Relaxed crystal structures

AgSbO3 (R-3), no spin, relaxed in r2SCAN:
{"group": "R-3", "cell": {"a": 5.342, "c": 16.77}, "sites": [["Ag", "6c", 0, 0, 0.3608], ["Sb", "6c", 0, 0, 0.1629], ["O", "18f", 0.3266, 0.0482, 0.2333]]}

NaSbO3 (R-3), no spin, relaxed in r2SCAN:
{"group": "R-3", "cell": {"a": 5.313, "c": 15.908}, "sites": [["Na", "6c", 0, 0, 0.3604], ["Sb", "6c", 0, 0, 0.1607], ["O", "18f", 0.3232, 0.0445, 0.2371]]}
